Relaxed structures: R-3m As(0001) on Im-3m W(111)

4 cells of As(0001) on 3 of W(111), with [11-20] along [1-21]; the film is strained by +2.8% and +2.8% in the plane and −5.7% along its normal. The learned potential PET-MAD placed the film on the substrate, for up to three pairs of terminations. DFT then relaxed up to 6 Å on each side of the interface, with the rest of the substrate held and the rest of the film rigid, and the same atoms of each slab alone.

The interface (As32W39), relaxed in r2SCAN+rVV10:
71
Lattice="0 7.7376 0 -6.7009 -3.8688 0 0 0 38.4" pbc="T T F"
W -4.463 -0.004 7.624
W -6.696 3.865 7.624
W -2.229 3.865 7.624
W -6.694 1.286 8.355
W -2.227 1.286 8.355
W -4.461 5.154 8.355
W -6.697 -1.295 9.142
W -4.463 2.573 9.142
W -2.229 6.442 9.142
W -4.463 -0.002 10.112
W -6.697 3.867 10.112
W -2.23 3.867 10.112
W -6.698 1.288 11.028
W -2.231 1.288 11.028
W -4.464 5.157 11.028
W -6.699 -1.29 11.938
W -4.465 2.579 11.938
W -2.232 6.447 11.938
W -4.467 0 12.861
W 0 0 12.861
W -2.234 3.869 12.861
W -4.469 -2.578 13.799
W -2.234 1.291 13.782
W -0.001 5.159 13.776
W -4.47 2.575 14.674
W -0.003 2.584 14.674
W -2.228 6.447 14.673
W -6.691 -3.863 15.604
W -4.468 -0.011 15.604
W -2.244 3.876 15.606
W -4.468 -2.58 16.518
W -6.7 1.291 16.467
W -2.235 1.288 16.459
W -2.229 -1.286 17.391
W -4.469 2.573 17.395
W -0.007 2.582 17.391
W -6.652 -3.822 18.384
W -4.457 -0.066 18.384
W -2.295 3.89 18.383
As -0.001 5.16 19.02
As -2.238 1.292 19.063
As -5.944 -1.706 19.837
As -4.486 3.455 19.843
As -2.98 5.994 19.833
As -0.922 7.132 20.75
As -4.528 1.101 20.751
As -1.259 3.357 20.759
As -0.012 5.143 22.595
As -3.387 -0.642 22.802
As -0.013 1.247 22.797
As -3.336 3.221 22.799
As -5.595 -0.658 24.03
As -2.244 1.277 24.03
As -5.595 3.211 24.03
As -2.244 5.146 24.03
As -4.474 1.28 26.159
As -1.124 3.214 26.159
As -4.474 5.148 26.159
As -1.124 7.083 26.159
As -3.359 -0.657 27.4
As -0.008 1.277 27.4
As -3.359 3.212 27.4
As -0.008 5.146 27.4
As -5.59 -0.649 29.56
As -2.239 1.286 29.56
As -5.59 3.22 29.56
As -2.239 5.155 29.56
As -4.472 1.285 30.813
As -1.121 3.219 30.813
As -4.472 5.154 30.813
As -1.121 7.088 30.813

The strained slab of R-3m As(0001) alone (As32), relaxed in r2SCAN+rVV10:
32
Lattice="0 7.7376 0 -6.7009 -3.8688 0 0 0 25.6" pbc="T T F"
As -5.598 -0.662 7.04
As -2.247 1.272 7.042
As -5.598 3.205 7.04
As -2.247 5.141 7.039
As -4.481 1.271 8.306
As -1.131 3.205 8.307
As -4.481 5.139 8.306
As -1.13 7.074 8.306
As -3.366 -0.664 10.504
As -0.016 1.269 10.504
As -3.366 3.204 10.504
As -0.015 5.139 10.504
As -5.6 -0.666 11.742
As -2.25 1.268 11.742
As -5.6 3.203 11.742
As -2.25 5.137 11.742
As -4.479 1.271 13.872
As -1.129 3.205 13.872
As -4.479 5.14 13.872
As -1.129 7.074 13.872
As -3.364 -0.666 15.112
As -0.013 1.269 15.112
As -3.364 3.203 15.112
As -0.013 5.138 15.112
As -5.595 -0.657 17.272
As -2.244 1.277 17.272
As -5.595 3.212 17.272
As -2.244 5.146 17.272
As -4.477 1.276 18.526
As -1.127 3.211 18.526
As -4.477 5.145 18.526
As -1.127 7.08 18.526
